Relaxed surfaces of Zr2HfN4 (Pnma)

Miller indices refer to the conventional cell with roughly a = 10.4 Å, b = 3.1 Å, c = 10.3 Å. A slab's termination, or an adsorbate's site, needn't be the most stable one. Unless it was free, the lattice is the bulk crystal's, which may come from another functional.

A (101) slab (8 Hf, 32 N and 16 Zr atoms), relaxed in r2SCAN:
56
Lattice="3.1171 0 0 0 14.7551 0 0 0 31.8584" pbc="T T F"
N 0.779 6.823 8.531
Zr 0.779 4.858 9.263
N 2.338 3.445 9.44
N 0.779 9.812 9.382
Zr 2.338 7.816 9.475
Zr 2.338 11.068 9.936
N 0.779 12.816 10.279
N 2.338 5.793 10.623
Hf 2.338 14.153 10.877
N 0.779 0.935 11.282
Zr 2.338 2.671 11.332
N 0.779 8.063 11.418
N 2.338 10.785 12.03
Hf 0.779 6.003 12.057
N 0.779 3.777 12.334
Hf 2.338 8.733 12.639
N 2.338 13.646 12.87
Zr 0.779 11.826 13.077
N 2.338 6.611 13.491
Hf 0.779 0.31 13.607
N 2.338 1.739 14.052
N 0.779 9.188 14.175
Zr 0.779 3.338 14.472
N 2.338 11.743 14.819
N 2.338 4.65 15.226
Zr 0.779 6.481 15.2
Zr 2.338 9.598 15.624
N 0.779 14.479 15.591
Zr 0.779 12.416 16.235
N 2.338 7.534 16.268
N 0.779 2.608 16.633
Zr 2.338 0.778 16.658
N 0.779 10.271 17.04
Zr 2.338 3.921 17.386
N 2.338 12.825 17.683
N 0.779 5.519 17.806
Hf 2.338 6.949 18.251
N 0.779 0.648 18.368
Zr 2.338 10.188 18.782
N 0.779 8.368 18.988
Hf 0.779 13.281 19.219
N 2.338 3.482 19.525
Hf 2.338 1.256 19.802
N 0.779 11.229 19.829
N 2.338 13.951 20.44
Zr 0.779 4.587 20.526
N 2.338 6.324 20.577
Hf 0.779 7.861 20.981
N 0.779 1.465 21.235
N 2.338 9.197 21.579
Zr 0.779 10.945 21.922
N 0.779 3.814 22.419
Zr 0.779 14.198 22.383
N 2.338 12.202 22.476
Zr 2.338 2.401 22.596
N 2.338 0.435 23.327
